Relaxed structures from a DFT study of CH3Cl adsorbed on Si-terminated tetragonal WSi2(112)

They can include metastable forms and reference structures, such as a clean host or a free molecule. Learned potentials proposed many of the starting structures, and made any amorphous part.

A slab (CClH3Si60W24), relaxed in rev-vdW-DF2 with the first 48 atoms held:
89
Lattice="12.8777 0 0 -3.2607 9.6582 0 0 0 25" pbc="T T F"
Si 3.079 3.092 6
Si 9.518 3.092 6
Si -0.154 6.311 6
Si 6.285 6.311 6
Si 3.051 9.531 6
Si 9.49 9.531 6
Si 5.51 2.3 6.67
Si 11.949 2.3 6.67
Si 2.276 5.519 6.67
Si 8.715 5.519 6.67
Si -0.957 8.739 6.67
Si 5.482 8.739 6.67
W 1.479 1.485 7.322
W 7.918 1.485 7.322
W 4.685 4.705 7.322
W 11.124 4.705 7.322
W 1.451 7.924 7.322
W 7.89 7.924 7.322
Si 3.887 0.671 7.973
Si 10.326 0.671 7.973
Si 0.654 3.89 7.973
Si 7.093 3.89 7.973
Si 3.86 7.109 7.973
Si 10.299 7.109 7.973
Si 3.085 3.098 8.643
Si 9.524 3.098 8.643
Si -0.148 6.317 8.643
Si 6.29 6.317 8.643
Si 3.057 9.537 8.643
Si 9.496 9.537 8.643
W 5.493 2.283 9.294
W 11.932 2.283 9.294
W 2.26 5.503 9.294
W 8.699 5.503 9.294
W -0.973 8.722 9.294
W 5.465 8.722 9.294
Si 1.462 1.468 9.946
Si 7.901 1.468 9.946
Si 4.668 4.688 9.946
Si 11.107 4.688 9.946
Si 1.435 7.907 9.946
Si 7.874 7.907 9.946
Si 3.893 0.676 10.616
Si 10.332 0.676 10.616
Si 0.66 3.896 10.616
Si 7.099 3.896 10.616
Si 3.866 7.115 10.616
Si 10.304 7.115 10.616
W 3.076 3.089 11.271
W 9.518 3.088 11.283
W -0.157 6.306 11.271
W 6.281 6.31 11.274
W 3.05 9.527 11.271
W 9.487 9.528 11.271
Si 8.703 5.528 11.849
Si 5.5 2.298 11.879
Si 11.945 2.294 11.884
Si 2.271 5.518 11.881
Si -0.96 8.74 11.881
Si 5.477 8.736 11.885
Si 11.126 4.672 12.737
Si 1.468 1.454 12.759
Si 7.903 1.451 12.754
Si 4.669 4.673 12.761
Si 1.437 7.891 12.764
Si 7.873 7.894 12.766
W 3.917 0.703 13.181
W 10.357 0.701 13.183
W 0.683 3.924 13.18
W 7.12 3.923 13.174
W 3.89 7.143 13.179
W 10.331 7.143 13.179
Si 3.088 3.049 13.888
Si 9.52 3.028 13.901
Si -0.147 6.265 13.889
Si 6.292 6.261 13.893
Si 3.061 9.486 13.887
Si 9.501 9.486 13.882
Si 8.967 5.386 14.317
Si -0.71 2.202 14.391
Si 5.729 2.206 14.379
Si 2.483 5.43 14.387
Si -0.74 8.641 14.386
Si 5.69 8.641 14.398
H 9.553 7.61 16.528
H 7.81 7.809 16.952
Cl 8.532 5.548 17.102
C 8.756 7.332 17.229
H 9.033 7.552 18.264

A slab (CClH3Si60W24), relaxed in rev-vdW-DF2 with the first 48 atoms held:
89
Lattice="12.8777 0 0 -3.2607 9.6582 0 0 0 25" pbc="T T F"
Si 3.079 3.092 6
Si 9.518 3.092 6
Si -0.154 6.311 6
Si 6.285 6.311 6
Si 3.051 9.531 6
Si 9.49 9.531 6
Si 5.51 2.3 6.67
Si 11.949 2.3 6.67
Si 2.276 5.519 6.67
Si 8.715 5.519 6.67
Si -0.957 8.739 6.67
Si 5.482 8.739 6.67
W 1.479 1.485 7.322
W 7.918 1.485 7.322
W 4.685 4.705 7.322
W 11.124 4.705 7.322
W 1.451 7.924 7.322
W 7.89 7.924 7.322
Si 3.887 0.671 7.973
Si 10.326 0.671 7.973
Si 0.654 3.89 7.973
Si 7.093 3.89 7.973
Si 3.86 7.109 7.973
Si 10.299 7.109 7.973
Si 3.085 3.098 8.643
Si 9.524 3.098 8.643
Si -0.148 6.317 8.643
Si 6.29 6.317 8.643
Si 3.057 9.537 8.643
Si 9.496 9.537 8.643
W 5.493 2.283 9.294
W 11.932 2.283 9.294
W 2.26 5.503 9.294
W 8.699 5.503 9.294
W -0.973 8.722 9.294
W 5.465 8.722 9.294
Si 1.462 1.468 9.946
Si 7.901 1.468 9.946
Si 4.668 4.688 9.946
Si 11.107 4.688 9.946
Si 1.435 7.907 9.946
Si 7.874 7.907 9.946
Si 3.893 0.676 10.616
Si 10.332 0.676 10.616
Si 0.66 3.896 10.616
Si 7.099 3.896 10.616
Si 3.866 7.115 10.616
Si 10.304 7.115 10.616
W 3.077 3.087 11.27
W 9.515 3.09 11.276
W -0.157 6.309 11.271
W 6.283 6.309 11.272
W 3.049 9.528 11.271
W 9.49 9.527 11.277
Si 11.94 2.305 11.85
Si 5.504 2.298 11.882
Si 2.273 5.52 11.882
Si 8.709 5.518 11.882
Si -0.96 8.734 11.885
Si 5.472 8.737 11.88
Si 1.477 1.454 12.747
Si 7.902 1.454 12.762
Si 4.67 4.674 12.764
Si 11.107 4.676 12.762
Si 1.437 7.892 12.764
Si 7.876 7.892 12.755
W 3.916 0.704 13.18
W 10.355 0.703 13.175
W 0.685 3.922 13.178
W 7.123 3.923 13.179
W 3.889 7.142 13.18
W 10.329 7.14 13.181
Si 9.523 3.046 13.896
Si 3.091 3.053 13.881
Si -0.147 6.266 13.886
Si 6.294 6.266 13.889
Si 3.06 9.489 13.886
Si 9.495 9.477 13.89
Si -0.712 2.191 14.321
Si 5.711 2.213 14.391
Si 2.476 5.435 14.391
Si 8.925 5.426 14.388
Si -0.748 8.644 14.397
Si 5.701 8.643 14.379
H 1.696 1.405 16.701
H 1.331 3.172 16.752
Cl -0.599 1.847 17.151
C 1.168 2.203 17.235
H 1.444 2.229 18.293

A slab (CClH3Si60W24), relaxed in rev-vdW-DF2 with the first 48 atoms held:
89
Lattice="12.8777 0 0 -3.2607 9.6582 0 0 0 25" pbc="T T F"
Si 3.079 3.092 6
Si 9.518 3.092 6
Si -0.154 6.311 6
Si 6.285 6.311 6
Si 3.051 9.531 6
Si 9.49 9.531 6
Si 5.51 2.3 6.67
Si 11.949 2.3 6.67
Si 2.276 5.519 6.67
Si 8.715 5.519 6.67
Si -0.957 8.739 6.67
Si 5.482 8.739 6.67
W 1.479 1.485 7.322
W 7.918 1.485 7.322
W 4.685 4.705 7.322
W 11.124 4.705 7.322
W 1.451 7.924 7.322
W 7.89 7.924 7.322
Si 3.887 0.671 7.973
Si 10.326 0.671 7.973
Si 0.654 3.89 7.973
Si 7.093 3.89 7.973
Si 3.86 7.109 7.973
Si 10.299 7.109 7.973
Si 3.085 3.098 8.643
Si 9.524 3.098 8.643
Si -0.148 6.317 8.643
Si 6.29 6.317 8.643
Si 3.057 9.537 8.643
Si 9.496 9.537 8.643
W 5.493 2.283 9.294
W 11.932 2.283 9.294
W 2.26 5.503 9.294
W 8.699 5.503 9.294
W -0.973 8.722 9.294
W 5.465 8.722 9.294
Si 1.462 1.468 9.946
Si 7.901 1.468 9.946
Si 4.668 4.688 9.946
Si 11.107 4.688 9.946
Si 1.435 7.907 9.946
Si 7.874 7.907 9.946
Si 3.893 0.676 10.616
Si 10.332 0.676 10.616
Si 0.66 3.896 10.616
Si 7.099 3.896 10.616
Si 3.866 7.115 10.616
Si 10.304 7.115 10.616
W 3.076 3.089 11.271
W 9.518 3.088 11.283
W -0.157 6.306 11.271
W 6.281 6.31 11.274
W 3.05 9.528 11.271
W 9.487 9.528 11.271
Si 8.703 5.528 11.85
Si 5.5 2.298 11.879
Si 11.945 2.294 11.884
Si 2.271 5.518 11.881
Si -0.96 8.74 11.881
Si 5.477 8.736 11.885
Si 11.125 4.673 12.738
Si 1.468 1.454 12.76
Si 7.902 1.452 12.754
Si 4.668 4.673 12.762
Si 1.437 7.891 12.764
Si 7.873 7.895 12.766
W 3.917 0.703 13.18
W 10.357 0.701 13.183
W 0.683 3.924 13.18
W 7.12 3.923 13.174
W 3.889 7.143 13.179
W 10.331 7.143 13.179
Si 3.087 3.049 13.888
Si 9.52 3.03 13.901
Si -0.146 6.266 13.888
Si 6.291 6.263 13.893
Si 3.061 9.487 13.887
Si 9.501 9.487 13.882
Si 8.963 5.39 14.319
Si -0.714 2.204 14.392
Si 5.725 2.21 14.38
Si 2.48 5.432 14.387
Si -0.743 8.644 14.386
Si 5.683 8.646 14.398
H 9.598 7.629 16.595
H 7.821 7.849 16.815
Cl 8.5 5.589 17.11
C 8.726 7.375 17.209
H 8.886 7.624 18.262

A slab (CClH3Si60W24), relaxed in rev-vdW-DF2 with the first 48 atoms held:
89
Lattice="12.8777 0 0 -3.2607 9.6582 0 0 0 25" pbc="T T F"
Si 3.079 3.092 6
Si 9.518 3.092 6
Si -0.154 6.311 6
Si 6.285 6.311 6
Si 3.051 9.531 6
Si 9.49 9.531 6
Si 5.51 2.3 6.67
Si 11.949 2.3 6.67
Si 2.276 5.519 6.67
Si 8.715 5.519 6.67
Si -0.957 8.739 6.67
Si 5.482 8.739 6.67
W 1.479 1.485 7.322
W 7.918 1.485 7.322
W 4.685 4.705 7.322
W 11.124 4.705 7.322
W 1.451 7.924 7.322
W 7.89 7.924 7.322
Si 3.887 0.671 7.973
Si 10.326 0.671 7.973
Si 0.654 3.89 7.973
Si 7.093 3.89 7.973
Si 3.86 7.109 7.973
Si 10.299 7.109 7.973
Si 3.085 3.098 8.643
Si 9.524 3.098 8.643
Si -0.148 6.317 8.643
Si 6.29 6.317 8.643
Si 3.057 9.537 8.643
Si 9.496 9.537 8.643
W 5.493 2.283 9.294
W 11.932 2.283 9.294
W 2.26 5.503 9.294
W 8.699 5.503 9.294
W -0.973 8.722 9.294
W 5.465 8.722 9.294
Si 1.462 1.468 9.946
Si 7.901 1.468 9.946
Si 4.668 4.688 9.946
Si 11.107 4.688 9.946
Si 1.435 7.907 9.946
Si 7.874 7.907 9.946
Si 3.893 0.676 10.616
Si 10.332 0.676 10.616
Si 0.66 3.896 10.616
Si 7.099 3.896 10.616
Si 3.866 7.115 10.616
Si 10.304 7.115 10.616
W 3.076 3.087 11.271
W 9.515 3.091 11.274
W -0.157 6.309 11.271
W 6.283 6.308 11.271
W 3.049 9.528 11.271
W 9.491 9.527 11.283
Si 11.936 2.308 11.849
Si 5.504 2.299 11.881
Si 2.274 5.521 11.881
Si 8.71 5.517 11.885
Si -0.96 8.732 11.884
Si 5.473 8.737 11.879
Si 1.481 1.453 12.737
Si 7.902 1.453 12.762
Si 4.67 4.671 12.764
Si 11.106 4.675 12.766
Si 1.441 7.893 12.759
Si 7.875 7.89 12.754
W 3.917 0.704 13.18
W 10.353 0.703 13.174
W 0.686 3.923 13.179
W 7.123 3.923 13.179
W 3.89 7.142 13.181
W 10.33 7.14 13.183
Si 3.087 3.046 13.889
Si 9.525 3.042 13.892
Si -0.143 6.267 13.882
Si 6.294 6.266 13.887
Si 3.06 9.488 13.888
Si 9.492 9.467 13.901
Si -0.677 2.167 14.317
Si 5.716 2.211 14.387
Si 2.493 5.422 14.386
Si 8.922 5.422 14.398
Si -0.738 8.64 14.391
Si 5.701 8.646 14.379
H -0.061 4.386 16.554
H 11.058 4.594 16.902
Cl 11.764 2.331 17.102
C -0.887 4.116 17.223
H -0.655 4.344 18.267

A slab (CClH3Si60W24), relaxed in rev-vdW-DF2 with the first 48 atoms held:
89
Lattice="12.8777 0 0 -3.2607 9.6582 0 0 0 25" pbc="T T F"
Si 3.079 3.092 6
Si 9.518 3.092 6
Si -0.154 6.311 6
Si 6.285 6.311 6
Si 3.051 9.531 6
Si 9.49 9.531 6
Si 5.51 2.3 6.67
Si 11.949 2.3 6.67
Si 2.276 5.519 6.67
Si 8.715 5.519 6.67
Si -0.957 8.739 6.67
Si 5.482 8.739 6.67
W 1.479 1.485 7.322
W 7.918 1.485 7.322
W 4.685 4.705 7.322
W 11.124 4.705 7.322
W 1.451 7.924 7.322
W 7.89 7.924 7.322
Si 3.887 0.671 7.973
Si 10.326 0.671 7.973
Si 0.654 3.89 7.973
Si 7.093 3.89 7.973
Si 3.86 7.109 7.973
Si 10.299 7.109 7.973
Si 3.085 3.098 8.643
Si 9.524 3.098 8.643
Si -0.148 6.317 8.643
Si 6.29 6.317 8.643
Si 3.057 9.537 8.643
Si 9.496 9.537 8.643
W 5.493 2.283 9.294
W 11.932 2.283 9.294
W 2.26 5.503 9.294
W 8.699 5.503 9.294
W -0.973 8.722 9.294
W 5.465 8.722 9.294
Si 1.462 1.468 9.946
Si 7.901 1.468 9.946
Si 4.668 4.688 9.946
Si 11.107 4.688 9.946
Si 1.435 7.907 9.946
Si 7.874 7.907 9.946
Si 3.893 0.676 10.616
Si 10.332 0.676 10.616
Si 0.66 3.896 10.616
Si 7.099 3.896 10.616
Si 3.866 7.115 10.616
Si 10.304 7.115 10.616
W 3.076 3.091 11.274
W 9.515 3.087 11.271
W -0.156 6.308 11.271
W 6.282 6.309 11.271
W 3.052 9.527 11.283
W 9.488 9.528 11.271
Si 5.497 2.308 11.85
Si 11.943 2.299 11.881
Si 2.271 5.517 11.885
Si 8.712 5.521 11.881
Si -0.966 8.737 11.879
Si 5.479 8.732 11.884
Si 7.92 1.453 12.738
Si 1.463 1.453 12.762
Si 4.667 4.675 12.767
Si 11.109 4.671 12.764
Si 1.436 7.89 12.754
Si 7.88 7.893 12.759
W 3.914 0.703 13.174
W 10.356 0.704 13.18
W 0.684 3.923 13.179
W 7.125 3.923 13.179
W 3.891 7.14 13.183
W 10.329 7.142 13.181
Si 3.086 3.042 13.892
Si 9.525 3.046 13.889
Si -0.145 6.267 13.887
Si 6.295 6.267 13.881
Si 3.053 9.467 13.901
Si 9.499 9.488 13.888
Si 5.76 2.168 14.318
Si -0.724 2.212 14.387
Si 2.481 5.424 14.398
Si 8.931 5.422 14.386
Si -0.739 8.646 14.379
Si 5.7 8.641 14.392
H 6.326 4.417 16.534
H 4.567 4.592 16.893
Cl 5.322 2.346 17.105
C 5.511 4.136 17.211
H 5.747 4.377 18.252
